Relaxed point defects in ScGa3N4 (Pmn21)

Each is one defect in a periodic cell, named by the atoms that it adds and removes. Nearby atoms may have rearranged, and its site needn't be the most stable one. Unless it was free, the lattice is the bulk crystal's, which may come from another functional.

One N vacancy (Ga24N31Sc8, charge +3), relaxed in r2SCAN:
63
Lattice="6.5426 5.6684 -5.2141 6.5426 -5.6684 -5.2141 -6.5426 5.6684 -5.2141" pbc="T T T"
N 4.812 3.739 -13.695
N 8.273 3.739 -13.695
Sc 6.542 4.741 -13.081
Ga 3.288 4.692 -13.029
N 1.559 1.91 -11.093
N 4.959 1.961 -11.088
N 8.125 1.961 -11.088
N 3.272 4.582 -11.098
N 1.571 7.62 -11.091
N 6.542 4.779 -10.957
Sc 3.242 6.549 -10.47
Sc 3.268 0.93 -10.435
Sc 9.817 0.929 -10.436
Ga 0 0.998 -10.407
Ga 1.721 3.684 -10.427
Ga 4.909 3.815 -10.419
Ga 8.176 3.815 -10.419
Ga 0 6.78 -10.424
Ga 1.587 9.44 -10.414
Ga 6.543 1.403 -10.303
N 4.866 -1.912 -8.463
N 8.219 -1.912 -8.463
N 6.542 1.029 -8.462
N 0 1.08 -8.461
N -1.757 3.712 -8.466
N 1.755 3.713 -8.466
N 4.841 3.731 -8.483
N 8.244 3.731 -8.482
Sc -0.001 4.752 -8.504
N 0 6.801 -8.46
N 3.273 6.579 -8.352
N 3.265 0.908 -8.324
N 9.82 0.908 -8.325
Ga 3.255 -0.977 -7.814
Ga -1.632 1.906 -7.814
Ga 1.633 1.907 -7.815
Ga 4.865 1.922 -7.811
Ga 8.219 1.921 -7.811
Ga 3.284 4.675 -7.825
Sc 6.543 4.74 -7.845
Ga -1.655 7.587 -7.826
Ga 1.654 7.588 -7.826
Sc 6.543 -0.931 -7.72
N 4.983 -3.758 -5.879
N 3.27 -1.086 -5.884
N -1.561 1.925 -5.863
N 1.561 1.924 -5.863
N 4.972 1.952 -5.878
N -3.301 4.614 -5.873
N 3.3 4.614 -5.873
N 6.542 4.775 -5.724
N 6.543 -0.911 -5.526
Sc 3.301 0.881 -5.257
Ga 4.821 -1.984 -5.212
Ga 0 0.997 -5.187
Ga 4.955 3.771 -5.199
Ga -1.976 3.56 -5.09
Ga 1.976 3.559 -5.09
N 0 1.066 -3.258
N 3.269 0.911 -3.139
Ga 3.258 -0.992 -2.61
Ga -1.63 1.873 -2.598
Ga 1.629 1.873 -2.598

One N vacancy (Ga24N31Sc8, charge -3), loosely relaxed in r2SCAN:
63
Lattice="6.5426 5.6684 -5.2141 6.5426 -5.6684 -5.2141 -6.5426 5.6684 -5.2141" pbc="T T T"
N 8.237 3.748 -13.685
N 4.875 3.77 -13.678
Ga 3.294 4.677 -12.996
Sc 6.581 4.826 -12.969
N 4.978 1.895 -11.114
N 8.102 1.931 -11.095
N 1.531 1.959 -11.104
N 1.556 7.593 -11.056
N 3.264 4.598 -11.046
N 6.459 4.648 -10.877
Sc 3.251 0.897 -10.566
Sc 3.335 6.604 -10.502
Ga 6.543 0.994 -10.422
Sc 9.807 0.969 -10.383
Ga 4.863 3.698 -10.397
Ga 1.6 3.765 -10.422
Ga 8.158 3.781 -10.441
Ga 1.624 9.429 -10.42
N 4.818 -1.973 -8.471
N 3.399 0.834 -8.518
N -0.019 1.085 -8.532
N 6.569 1.108 -8.468
N 1.69 3.735 -8.487
N 4.78 3.709 -8.454
N 8.276 3.731 -8.485
N -1.693 3.761 -8.475
N -0.01 6.724 -8.475
N 8.261 -1.864 -8.387
N 3.239 6.578 -8.386
N 9.839 0.935 -8.252
Sc 6.53 -0.91 -7.904
Sc 6.513 4.717 -7.901
Ga 3.277 -0.982 -7.827
Ga -1.582 1.931 -7.8
Ga 4.878 1.888 -7.813
Ga 8.193 1.927 -7.788
Sc 0.024 4.728 -7.804
Ga 3.238 4.67 -7.793
Ga -1.647 7.589 -7.849
Ga 1.628 7.581 -7.832
Ga 1.716 1.837 -7.646
N 3.249 -1.039 -5.876
N -1.433 1.91 -5.852
N 4.946 1.952 -5.862
N -3.26 4.536 -5.891
N 3.344 4.721 -5.851
N 4.94 -3.694 -5.848
N 6.518 -0.886 -5.773
N 6.568 4.764 -5.769
N 0.02 4.751 -5.688
Sc 3.006 1.057 -5.334
Ga 6.524 -4.653 -5.241
Ga 4.889 -1.856 -5.219
Ga 0.275 1.005 -5.191
Ga 6.499 0.999 -5.214
Ga 1.715 3.564 -5.224
Ga -1.601 3.73 -5.201
Ga 4.923 3.788 -5.216
N 3.261 0.925 -3.112
N -0.071 1.03 -3.144
Ga 3.277 -0.978 -2.629
Ga -1.681 1.885 -2.579
Ga 1.599 1.925 -2.647

One N vacancy (Ga24N31Sc8, charge +1), loosely relaxed in r2SCAN:
63
Lattice="6.5426 5.6684 -5.2141 6.5426 -5.6684 -5.2141 -6.5426 5.6684 -5.2141" pbc="T T T"
N 4.843 3.729 -13.66
N 8.245 3.729 -13.66
Sc 6.543 4.759 -13.164
Ga 3.266 4.654 -13.013
N 1.551 1.949 -11.06
N 4.986 1.938 -11.068
N 8.101 1.938 -11.068
N 3.275 4.612 -11.067
N 1.559 7.614 -11.079
N 6.544 4.765 -11.045
Sc 3.277 0.925 -10.48
Sc 9.81 0.924 -10.479
Ga 6.544 1.003 -10.411
Ga 1.632 3.784 -10.432
Ga 4.932 3.773 -10.436
Ga 8.156 3.772 -10.436
Sc 3.271 6.602 -10.449
Ga 0.001 6.668 -10.421
Ga 1.657 9.419 -10.39
Ga 0 1.059 -10.347
N 4.825 -1.963 -8.477
N 8.263 -1.964 -8.477
N 6.544 1.06 -8.461
N -1.704 3.731 -8.481
N 1.705 3.73 -8.481
N 4.86 3.753 -8.474
N 8.227 3.752 -8.474
N 0.001 6.729 -8.468
N 3.281 0.89 -8.354
N 9.806 0.89 -8.353
N 3.27 6.571 -8.318
Sc 6.544 -0.943 -7.873
Ga 3.278 -1.014 -7.799
Ga -1.692 1.925 -7.832
Ga 1.693 1.924 -7.834
Ga 4.917 1.923 -7.814
Ga 8.171 1.923 -7.814
Sc 0.001 4.745 -7.836
Ga 3.283 4.662 -7.813
Ga -1.629 7.568 -7.798
Ga 1.631 7.568 -7.798
Sc 6.544 4.743 -7.748
N 3.269 -1.055 -5.853
N -1.543 1.92 -5.902
N 1.544 1.92 -5.903
N 4.985 1.946 -5.864
N -3.267 4.587 -5.862
N 3.269 4.586 -5.862
N 4.992 -3.72 -5.845
N 6.543 -0.898 -5.748
N 0.001 4.76 -5.714
N 6.544 4.804 -5.576
Ga 4.912 -1.884 -5.218
Sc 3.273 0.934 -5.234
Ga 0.001 0.967 -5.216
Ga -1.626 3.751 -5.214
Ga 1.627 3.75 -5.214
Ga 4.888 3.751 -5.176
N 0.001 1.029 -3.262
N 3.275 0.903 -3.104
Ga 3.261 -1.007 -2.599
Ga -1.63 1.89 -2.593
Ga 1.631 1.889 -2.593

One N vacancy (Ga24N31Sc8, charge -1), loosely relaxed in r2SCAN:
63
Lattice="6.5426 5.6684 -5.2141 6.5426 -5.6684 -5.2141 -6.5426 5.6684 -5.2141" pbc="T T T"
N 4.858 3.737 -13.683
N 8.249 3.745 -13.675
Sc 6.553 4.772 -13.025
N 4.916 1.843 -11.084
N 1.581 1.947 -11.102
N 8.095 1.918 -11.086
N 3.247 4.583 -11.112
N 1.56 7.603 -11.068
N 6.449 4.601 -10.942
Sc 3.32 6.593 -10.52
Sc 3.221 0.909 -10.355
Ga 0.023 1.031 -10.397
Ga 6.531 0.992 -10.425
Sc 9.83 0.992 -10.406
Ga 4.844 3.681 -10.43
Ga 1.614 3.779 -10.441
Ga 8.14 3.754 -10.417
Ga 1.642 9.427 -10.412
N 4.826 -1.913 -8.467
N 6.525 1.069 -8.464
N -1.712 3.746 -8.467
N 4.797 3.714 -8.479
N 8.246 3.73 -8.462
N 1.708 3.819 -8.511
N -0.011 6.743 -8.472
N 0.041 1.129 -8.43
N 3.27 6.617 -8.395
N 9.822 0.91 -8.279
N 3.213 0.936 -8.205
Sc 6.581 -0.955 -7.929
Ga 9.814 -1.032 -7.851
Ga 3.261 -1.002 -7.774
Ga -1.61 1.926 -7.783
Ga 4.886 1.913 -7.767
Ga 8.17 1.912 -7.799
Ga 3.284 4.727 -7.834
Sc 6.514 4.722 -7.85
Sc -0.009 4.763 -7.839
Ga -1.671 7.56 -7.835
Ga 1.636 7.579 -7.826
Ga 1.629 2.055 -7.613
N 5.004 -3.708 -5.856
N -3.254 4.6 -5.854
N 3.374 4.734 -5.883
N 3.255 -1.075 -5.837
N 6.531 -0.893 -5.788
N -1.449 1.904 -5.839
N 4.956 1.954 -5.835
N 0.022 4.755 -5.725
N 6.576 4.788 -5.712
Ga 1.739 3.711 -5.399
Sc 3.098 0.96 -5.318
Ga 4.914 -1.878 -5.21
Ga 0.2 0.875 -5.229
Ga 6.52 1.001 -5.212
Ga -1.599 3.736 -5.209
Ga 4.937 3.785 -5.205
N 1.747 3.674 -3.39
N 3.259 0.895 -3.191
N -0.029 1.035 -3.222
Ga 3.265 -0.985 -2.606
Ga -1.64 1.909 -2.606
Ga 1.632 1.875 -2.632

One N vacancy (Ga24N31Sc8, charge +2, atomic moments summing to 0.5 μB), loosely relaxed in r2SCAN:
63
Lattice="6.5426 5.6684 -5.2141 6.5426 -5.6684 -5.2141 -6.5426 5.6684 -5.2141" pbc="T T T"
N 4.814 3.735 -13.688
N 8.271 3.735 -13.688
Sc 6.542 4.739 -13.088
Ga 3.282 4.684 -13.028
N 1.56 1.919 -11.095
N 4.969 1.946 -11.08
N 8.116 1.945 -11.08
N 3.283 4.595 -11.088
N 1.568 7.617 -11.093
N 6.542 4.772 -10.963
Sc 3.261 6.584 -10.468
Sc 3.269 0.928 -10.44
Sc 9.816 0.928 -10.441
Ga 0 1.002 -10.412
Ga 6.542 1.193 -10.356
Ga 1.716 3.703 -10.427
Ga 4.922 3.791 -10.417
Ga 8.163 3.791 -10.417
Ga 0 6.768 -10.422
Ga 1.615 9.433 -10.411
N 4.861 -1.916 -8.452
N 8.225 -1.917 -8.452
N 6.543 1.032 -8.451
N 0 1.079 -8.465
N -1.76 3.71 -8.471
N 1.76 3.71 -8.471
N 4.844 3.734 -8.477
N 8.241 3.734 -8.477
N 0 6.799 -8.462
Sc 0 4.747 -8.428
N 3.272 6.577 -8.35
N 3.266 0.907 -8.325
N 9.819 0.907 -8.325
Ga 3.26 -0.985 -7.814
Ga -1.634 1.906 -7.812
Ga 1.634 1.906 -7.812
Ga 4.878 1.918 -7.818
Ga 8.206 1.918 -7.818
Ga 3.285 4.676 -7.817
Sc 6.543 4.739 -7.834
Ga -1.655 7.584 -7.816
Ga 1.654 7.584 -7.816
Sc 6.543 -0.932 -7.731
N 4.982 -3.75 -5.881
N 3.259 -1.074 -5.874
N -1.553 1.938 -5.863
N 1.553 1.938 -5.863
N 4.974 1.949 -5.879
N -3.281 4.61 -5.866
N 3.281 4.61 -5.866
N 6.542 4.768 -5.711
N 6.542 -0.908 -5.524
Sc 3.282 0.915 -5.255
Ga 4.826 -1.966 -5.213
Ga 0 0.992 -5.196
Ga 4.928 3.764 -5.196
Ga -1.791 3.669 -5.144
Ga 1.792 3.668 -5.144
N 0 1.061 -3.259
N 3.27 0.908 -3.137
Ga 3.257 -0.993 -2.603
Ga -1.634 1.883 -2.608
Ga 1.634 1.883 -2.608

One N vacancy (Ga24N31Sc8, charge -2, atomic moments summing to 0.7 μB), loosely relaxed in r2SCAN:
63
Lattice="6.5426 5.6684 -5.2141 6.5426 -5.6684 -5.2141 -6.5426 5.6684 -5.2141" pbc="T T T"
N 8.241 3.744 -13.68
N 4.862 3.751 -13.678
Ga 3.281 4.659 -13.024
Sc 6.562 4.792 -13.002
N 4.947 1.863 -11.097
N 8.098 1.924 -11.088
N 1.556 1.953 -11.102
N 3.258 4.59 -11.073
N 1.557 7.598 -11.061
N 6.455 4.624 -10.916
Sc 3.235 0.902 -10.454
Sc 3.328 6.598 -10.51
Ga 0.001 1.025 -10.427
Ga 6.541 0.987 -10.424
Sc 9.818 0.982 -10.393
Ga 4.857 3.688 -10.414
Ga 1.607 3.773 -10.432
Ga 8.149 3.769 -10.429
Ga 1.634 9.427 -10.416
N 4.821 -1.943 -8.471
N 8.274 -1.921 -8.485
N 0.011 1.106 -8.482
N 6.547 1.087 -8.467
N 4.793 3.713 -8.467
N 8.26 3.731 -8.472
N -1.702 3.755 -8.471
N 1.701 3.774 -8.498
N -0.011 6.731 -8.47
N 3.301 0.889 -8.358
N 3.255 6.596 -8.389
N 9.831 0.924 -8.264
Sc 6.555 -0.933 -7.914
Sc 6.516 4.722 -7.871
Ga 3.268 -0.997 -7.801
Ga -1.597 1.93 -7.791
Ga 4.887 1.903 -7.789
Ga 8.181 1.92 -7.793
Sc 0.01 4.743 -7.818
Ga 3.264 4.698 -7.813
Ga -1.666 7.569 -7.843
Ga 1.631 7.578 -7.827
Ga 1.668 1.946 -7.648
N 4.971 -3.699 -5.854
N 3.247 -1.056 -5.859
N -3.256 4.57 -5.872
N 3.359 4.73 -5.865
N 6.525 -0.888 -5.779
N -1.442 1.906 -5.846
N 4.952 1.957 -5.85
N 0.029 4.744 -5.703
N 6.572 4.778 -5.738
Sc 3.038 1.025 -5.344
Ga 1.74 3.627 -5.305
Ga 4.898 -1.862 -5.215
Ga 0.24 0.936 -5.215
Ga 6.506 1.001 -5.21
Ga -1.598 3.731 -5.207
Ga 4.929 3.787 -5.208
N 3.257 0.912 -3.16
N -0.047 1.035 -3.188
Ga 3.271 -0.975 -2.621
Ga -1.66 1.898 -2.595
Ga 1.62 1.902 -2.64

One Sc vacancy (Ga24N32Sc7, charge -3), relaxed in r2SCAN:
63
Lattice="6.5426 5.6684 -5.2141 6.5426 -5.6684 -5.2141 -6.5426 5.6684 -5.2141" pbc="T T T"
N 4.824 3.742 -13.682
N 8.268 3.742 -13.682
Sc 6.546 4.712 -13.066
Ga 3.269 4.663 -13.013
N 1.557 1.921 -11.076
N 4.981 1.942 -11.086
N 8.111 1.943 -11.086
N 3.272 4.607 -11.07
N 1.57 7.605 -11.081
N 6.545 4.761 -10.942
Sc 3.27 6.596 -10.46
Sc 3.274 0.938 -10.448
Sc 9.816 0.939 -10.446
Ga 0.003 0.992 -10.408
Ga 6.546 1.002 -10.438
Ga 1.573 3.79 -10.384
Ga 4.9 3.761 -10.411
Ga 8.19 3.762 -10.411
Ga 0.003 6.607 -10.391
Ga 1.643 9.419 -10.41
N 4.778 -1.986 -8.468
N 8.313 -1.986 -8.468
N 0.003 1.031 -8.462
N 6.546 1.161 -8.463
N -1.762 3.688 -8.517
N 1.767 3.688 -8.516
N 4.843 3.762 -8.464
N 8.248 3.762 -8.464
N 0.004 6.836 -8.52
N 3.287 0.894 -8.333
N 9.804 0.895 -8.332
N 3.274 6.57 -8.343
Sc 6.546 -0.923 -8.107
Ga 3.28 -1.006 -7.798
Ga 4.903 1.929 -7.808
Ga 8.188 1.929 -7.807
Ga -1.61 1.964 -7.836
Ga 1.617 1.963 -7.836
Ga -3.195 4.657 -7.833
Ga 3.201 4.658 -7.833
Sc 6.545 4.743 -7.84
Ga -1.594 7.53 -7.839
Ga 1.601 7.53 -7.839
N 4.991 -3.748 -5.863
N 3.275 -1.062 -5.856
N 6.546 -0.904 -5.879
N -1.557 1.928 -5.873
N 1.563 1.928 -5.873
N 4.979 1.936 -5.867
N -3.269 4.61 -5.865
N 3.274 4.61 -5.865
N 6.545 4.75 -5.719
N 0.003 4.767 -5.27
Ga 4.976 -1.878 -5.171
Sc 3.278 0.928 -5.245
Ga 0.003 1.004 -5.21
Ga 4.904 3.75 -5.196
Ga -1.621 3.765 -5.23
Ga 1.626 3.765 -5.231
N 0.003 1.067 -3.258
N 3.275 0.901 -3.127
Ga -1.651 1.896 -2.588
Ga 1.657 1.896 -2.587

One Sc vacancy (Ga24N32Sc7, charge -2, atomic moments summing to 0.7 μB), relaxed in r2SCAN:
63
Lattice="6.5426 5.6684 -5.2141 6.5426 -5.6684 -5.2141 -6.5426 5.6684 -5.2141" pbc="T T T"
N 4.827 3.746 -13.684
N 8.263 3.743 -13.683
Ga 3.275 4.666 -13.013
Sc 6.545 4.699 -13.049
N 1.559 1.923 -11.068
N 4.979 1.946 -11.087
N 8.111 1.945 -11.087
N 3.265 4.611 -11.065
N 1.569 7.607 -11.082
N 6.545 4.761 -10.919
Sc 3.282 0.936 -10.451
Sc 9.808 0.933 -10.453
Sc 3.265 6.605 -10.453
Ga 0.003 0.983 -10.415
Ga 6.545 1.004 -10.444
Ga 1.566 3.792 -10.436
Ga 4.895 3.76 -10.414
Ga 8.196 3.759 -10.415
Ga 0.002 6.622 -10.391
Ga 1.638 9.42 -10.413
N 4.779 -1.981 -8.456
N 8.313 -1.979 -8.457
N 0.004 1.022 -8.465
N 6.547 1.173 -8.468
N -1.774 3.661 -8.543
N 1.779 3.657 -8.542
N 4.804 3.76 -8.466
N 8.292 3.76 -8.466
N 0.001 6.803 -8.513
N 3.283 0.903 -8.333
N 9.812 0.907 -8.334
N 3.267 6.576 -8.336
Sc 6.546 -0.91 -8.117
Sc 6.547 4.736 -7.863
Ga 3.273 -1.005 -7.798
Ga -1.604 1.916 -7.817
Ga 1.614 1.917 -7.818
Ga 4.902 1.93 -7.805
Ga 8.19 1.93 -7.804
Ga -3.196 4.692 -7.811
Ga 3.199 4.685 -7.815
Ga -1.586 7.538 -7.838
Ga 1.591 7.534 -7.838
N 4.989 -3.746 -5.853
N 6.546 -0.893 -5.881
N -1.555 1.933 -5.869
N 1.56 1.932 -5.869
N 4.979 1.938 -5.869
N -3.263 4.605 -5.861
N 3.267 4.604 -5.863
N 3.283 -1.058 -5.85
N 6.545 4.751 -5.745
N 0.002 4.768 -5.281
Ga 4.985 -1.875 -5.227
Sc 3.282 0.938 -5.24
Ga 0.003 1.006 -5.199
Ga -1.62 3.765 -5.212
Ga 1.624 3.765 -5.214
Ga 4.909 3.752 -5.2
N 0.003 1.067 -3.247
N 3.281 0.911 -3.122
Ga -1.652 1.898 -2.582
Ga 1.657 1.9 -2.582

One Ga vacancy (Ga23N32Sc8, charge -3), relaxed in r2SCAN:
63
Lattice="6.5426 5.6684 -5.2141 6.5426 -5.6684 -5.2141 -6.5426 5.6684 -5.2141" pbc="T T T"
N 4.84 3.728 -13.676
N 8.278 3.719 -13.705
Ga 3.284 4.681 -13.032
Sc 6.569 4.778 -13.039
N 1.547 1.946 -11.091
N 4.958 1.925 -11.082
N 8.089 1.928 -11.087
N 3.286 4.605 -11.094
N 1.575 7.591 -11.061
N 6.533 4.752 -10.894
Sc 9.82 0.933 -10.46
Ga 0.002 1.004 -10.379
Ga 6.524 1.008 -10.412
Ga 4.898 3.749 -10.421
Ga 1.611 3.772 -10.414
Ga 8.17 3.751 -10.411
Sc 3.27 6.572 -10.415
Ga -0.008 6.655 -10.409
Ga 1.641 9.432 -10.43
Sc 3.241 0.948 -10.328
N 1.672 3.98 -8.556
N 4.859 -2.006 -8.483
N -0.216 0.924 -8.523
N 6.597 1.113 -8.472
N -1.725 3.73 -8.481
N 4.816 3.724 -8.474
N 8.271 3.739 -8.461
N -0.012 6.731 -8.46
N 8.254 -1.906 -8.433
N 3.521 0.761 -8.348
N 9.772 0.913 -8.348
N 3.294 6.587 -8.305
Sc 6.523 -0.904 -7.912
Sc 6.534 4.725 -7.874
Ga 3.311 -1.036 -7.82
Ga -1.644 1.89 -7.83
Ga 4.923 1.897 -7.808
Ga 8.203 1.917 -7.798
Ga 3.236 4.639 -7.81
Ga -3.258 4.706 -7.825
Sc 0.019 4.698 -7.812
Ga -1.661 7.564 -7.827
Ga 1.636 7.566 -7.827
N 4.978 -3.728 -5.867
N 3.251 -1.119 -5.867
N -1.591 1.925 -5.866
N 5.019 1.974 -5.859
N -3.268 4.623 -5.868
N 6.501 -0.891 -5.799
N 3.281 4.608 -5.846
N 6.564 4.751 -5.77
N 1.56 1.93 -5.657
N -0.003 4.767 -5.665
Sc 3.234 0.949 -5.407
Ga 4.906 -1.907 -5.211
Ga 0.01 1.018 -5.206
Ga 1.639 3.729 -5.194
Ga -1.644 3.75 -5.204
Ga 4.935 3.778 -5.19
N 3.28 0.909 -3.188
N -0.008 1.037 -3.226
Ga -1.621 1.882 -2.582
Ga 1.653 1.901 -2.633

One Ga vacancy (Ga23N32Sc8, charge -2, atomic moments summing to 0.7 μB), loosely relaxed in r2SCAN:
63
Lattice="6.5426 5.6684 -5.2141 6.5426 -5.6684 -5.2141 -6.5426 5.6684 -5.2141" pbc="T T T"
N 4.841 3.723 -13.669
N 8.284 3.717 -13.71
Sc 6.57 4.765 -13.051
Ga 3.287 4.683 -13.046
N 1.57 1.932 -11.08
N 4.916 1.899 -11.076
N 8.076 1.928 -11.086
N 3.275 4.607 -11.104
N 1.584 7.598 -11.069
N 6.531 4.74 -10.908
Sc 9.826 0.938 -10.494
Ga 0.012 1.002 -10.357
Ga 6.512 1.008 -10.424
Ga 4.887 3.739 -10.435
Ga 8.165 3.742 -10.397
Ga 1.62 3.766 -10.4
Sc 3.255 6.568 -10.399
Ga 0.015 6.653 -10.399
Ga 1.647 9.441 -10.438
Sc 3.216 0.966 -10.212
N 4.867 -1.982 -8.493
N 8.265 -1.938 -8.467
N -0.188 0.946 -8.485
N 6.588 1.092 -8.48
N -1.736 3.73 -8.472
N 4.832 3.724 -8.483
N 8.26 3.741 -8.45
N 1.686 3.948 -8.531
N -0.013 6.731 -8.454
N 9.766 0.906 -8.38
N 3.306 6.591 -8.285
N 3.448 0.803 -8.168
Sc 6.54 -0.915 -7.898
Sc 6.538 4.736 -7.868
Ga 3.313 -1.063 -7.804
Ga -1.667 1.888 -7.84
Ga 4.957 1.908 -7.796
Ga 8.201 1.911 -7.808
Ga 3.252 4.639 -7.816
Sc 0.015 4.699 -7.833
Ga -1.683 7.55 -7.839
Ga 1.633 7.567 -7.823
N 5.009 -3.735 -5.873
N 3.262 -1.155 -5.855
N -1.621 1.937 -5.872
N 5.05 1.976 -5.851
N 3.292 4.596 -5.853
N -3.273 4.679 -5.859
N 6.517 -0.899 -5.785
N 6.563 4.761 -5.762
N 1.507 1.952 -5.671
N -0.011 4.769 -5.688
Sc 3.299 0.907 -5.539
Ga 4.924 -1.921 -5.196
Ga -0.069 0.984 -5.219
Ga -1.658 3.769 -5.218
Ga 1.635 3.803 -5.205
Ga 4.945 3.778 -5.179
N 3.261 0.913 -3.288
N 0.017 1.061 -3.26
Ga 3.276 -0.94 -2.62
Ga -1.605 1.9 -2.59
Ga 1.678 1.889 -2.607

One interstitial N atom (Ga24N33Sc8, charge +1), loosely relaxed in r2SCAN:
65
Lattice="6.5426 5.6684 -5.2141 6.5426 -5.6684 -5.2141 -6.5426 5.6684 -5.2141" pbc="T T T"
N 4.822 3.746 -13.675
N 8.282 3.748 -13.676
Sc 6.548 4.743 -13.066
Ga 3.276 4.681 -13.018
N 1.558 1.922 -11.064
N 8.1 1.967 -11.059
N 3.247 4.63 -11.078
N 1.573 7.621 -11.084
N 4.938 2.069 -11.05
N 6.542 4.779 -10.949
Sc 3.291 0.94 -10.482
Sc 9.802 0.922 -10.452
Ga 0.006 1.002 -10.384
Ga 1.679 3.723 -10.407
Ga 8.176 3.801 -10.418
Ga 4.892 3.852 -10.395
Sc 3.237 6.572 -10.428
Ga 0.007 6.734 -10.42
Ga 1.598 9.434 -10.396
Ga 6.494 1.27 -10.32
N 4.877 -1.92 -8.475
N -1.803 3.668 -8.508
N 1.773 3.706 -8.484
N 8.235 3.74 -8.473
N 4.847 3.756 -8.451
N 0.014 6.819 -8.492
N 8.238 -1.937 -8.431
N 3.295 0.91 -8.369
N 6.547 1.046 -8.428
N 0.011 1.081 -8.44
N 9.81 0.899 -8.338
N 3.273 6.583 -8.308
Sc -0.058 4.715 -8.211
Ga 3.28 -0.966 -7.82
Ga -1.641 1.888 -7.81
Ga 1.667 1.904 -7.792
Ga 4.886 1.925 -7.803
Ga 8.205 1.919 -7.809
Ga -3.282 4.656 -7.805
Ga 3.274 4.669 -7.789
Sc 6.547 4.746 -7.816
Ga -1.616 7.598 -7.775
Ga 1.642 7.595 -7.797
Sc 6.558 -0.926 -7.731
N 0.293 4.21 -6.135
N -0.343 5.301 -6.122
N 4.987 -3.765 -5.873
N 3.282 -1.088 -5.886
N -1.556 1.888 -5.851
N 4.985 1.955 -5.866
N -3.302 4.582 -5.858
N 1.661 1.808 -5.837
N 3.29 4.589 -5.838
N 6.547 4.773 -5.695
N 6.533 -0.912 -5.582
Ga 4.858 -1.971 -5.221
Sc 3.353 0.864 -5.18
Ga 0.041 0.983 -5.19
Ga 4.936 3.77 -5.183
Ga -1.896 3.581 -5.125
Ga 1.839 3.574 -5.115
N 0.015 1.066 -3.249
N 3.293 0.903 -3.057
Ga -1.618 1.884 -2.592
Ga 1.644 1.886 -2.569

One interstitial N atom (Ga24N33Sc8, charge +3), loosely relaxed in r2SCAN:
65
Lattice="6.5426 5.6684 -5.2141 6.5426 -5.6684 -5.2141 -6.5426 5.6684 -5.2141" pbc="T T T"
N 4.82 3.738 -13.689
N 8.27 3.744 -13.692
Sc 6.544 4.741 -13.066
Ga 3.292 4.685 -13.018
N 1.562 1.901 -11.069
N 4.968 1.978 -11.074
N 8.135 1.995 -11.083
N 3.261 4.581 -11.09
N 1.574 7.62 -11.084
N 6.541 4.782 -10.944
Sc 3.278 0.92 -10.442
Sc 9.816 0.921 -10.438
Ga 0.003 0.994 -10.385
Ga 1.719 3.675 -10.423
Ga 4.897 3.822 -10.415
Ga 8.187 3.84 -10.416
Sc 3.226 6.53 -10.445
Ga 1.567 9.443 -10.409
Ga 6.556 1.499 -10.26
N 4.861 -1.924 -8.458
N -1.776 3.688 -8.498
N 1.755 3.71 -8.466
N 4.841 3.729 -8.478
N 8.241 3.727 -8.481
Sc -0.011 4.739 -8.528
N 0.005 6.796 -8.476
N 8.238 -1.937 -8.435
N 6.545 1.035 -8.447
N 0.003 1.079 -8.44
N 3.271 0.906 -8.333
N 9.815 0.897 -8.327
N 3.27 6.574 -8.329
Ga 3.261 -0.977 -7.818
Ga -1.64 1.893 -7.815
Ga 1.643 1.902 -7.801
Ga 4.862 1.919 -7.802
Ga 8.225 1.917 -7.799
Ga 3.286 4.668 -7.812
Sc 6.541 4.735 -7.838
Ga -1.639 7.589 -7.812
Ga 1.651 7.594 -7.824
Sc 6.546 -0.94 -7.719
N -0.49 4.595 -6.174
N 4.984 -3.771 -5.867
N 3.28 -1.081 -5.888
N -1.577 1.894 -5.853
N 4.974 1.951 -5.87
N -3.336 4.593 -5.865
N 3.332 4.596 -5.86
N 1.588 1.903 -5.841
N 6.542 4.778 -5.716
N 0.462 4.975 -5.663
N 6.537 -0.917 -5.559
Ga 4.821 -1.996 -5.232
Sc 3.321 0.866 -5.224
Ga 0.007 0.993 -5.169
Ga 6.545 1.109 -5.222
Ga 4.973 3.773 -5.195
Ga -2.049 3.512 -5.067
Ga 2.046 3.519 -5.051
N 0.004 1.064 -3.24
N 3.281 0.901 -3.104
Ga 3.256 -1.007 -2.602
Ga -1.628 1.871 -2.584
Ga 1.633 1.86 -2.571

One interstitial N atom (Ga24N33Sc8, charge -1), loosely relaxed in r2SCAN:
65
Lattice="6.5426 5.6684 -5.2141 6.5426 -5.6684 -5.2141 -6.5426 5.6684 -5.2141" pbc="T T T"
N 4.836 3.73 -13.687
N 8.234 3.741 -13.673
Ga 3.276 4.659 -13.021
Sc 6.535 4.731 -13.018
N 5.095 2.077 -11.081
N 8.214 2.089 -11.092
N 3.261 4.595 -11.076
N 1.528 7.562 -11.08
N 1.65 1.858 -11.034
N 6.565 4.823 -10.907
Sc 3.493 0.802 -10.557
Sc 9.808 0.917 -10.48
Ga 0.047 0.97 -10.401
Ga 6.658 1.194 -10.39
Ga 1.649 3.701 -10.413
Ga 4.921 3.827 -10.399
Ga 8.221 3.853 -10.415
Sc 3.222 6.552 -10.429
Ga 1.502 9.381 -10.401
N 4.807 -1.983 -8.457
N 0.018 1.04 -8.454
N 6.551 1.084 -8.457
N -1.741 3.674 -8.52
N 1.715 3.708 -8.477
N 4.834 3.747 -8.458
N 8.249 3.736 -8.481
N 0.022 6.748 -8.499
N 8.272 -1.98 -8.447
N 3.305 0.893 -8.412
N 9.804 0.885 -8.356
N 3.274 6.556 -8.309
Sc 6.544 -0.944 -7.907
Sc 6.55 4.741 -7.853
Ga 3.264 -0.984 -7.82
Ga -1.64 1.881 -7.829
Ga 1.677 1.889 -7.847
Ga 4.898 1.908 -7.822
Ga 8.195 1.913 -7.808
Ga -3.251 4.613 -7.784
Ga 3.249 4.643 -7.791
Sc -0.043 4.757 -7.804
Ga -1.581 7.581 -7.786
Ga 1.647 7.581 -7.805
N -0.962 4.973 -5.955
N 3.318 -0.998 -5.871
N -1.603 1.842 -5.869
N 1.584 1.935 -5.875
N 4.977 1.912 -5.869
N -3.49 4.493 -5.873
N 3.338 4.581 -5.854
N 5.015 -3.77 -5.849
N 6.556 -0.958 -5.778
N 0.532 5.083 -5.782
N 6.496 4.748 -5.741
Ga 4.919 -1.934 -5.225
Sc 3.289 0.946 -5.17
Ga 6.53 0.942 -5.224
Ga 0.013 1.037 -5.191
Ga -1.924 3.609 -5.17
Ga 1.742 3.734 -5.184
Ga 4.925 3.742 -5.201
N 0.024 1.078 -3.239
N 3.32 0.881 -3.043
Ga -1.631 1.874 -2.568
Ga 1.673 1.878 -2.541
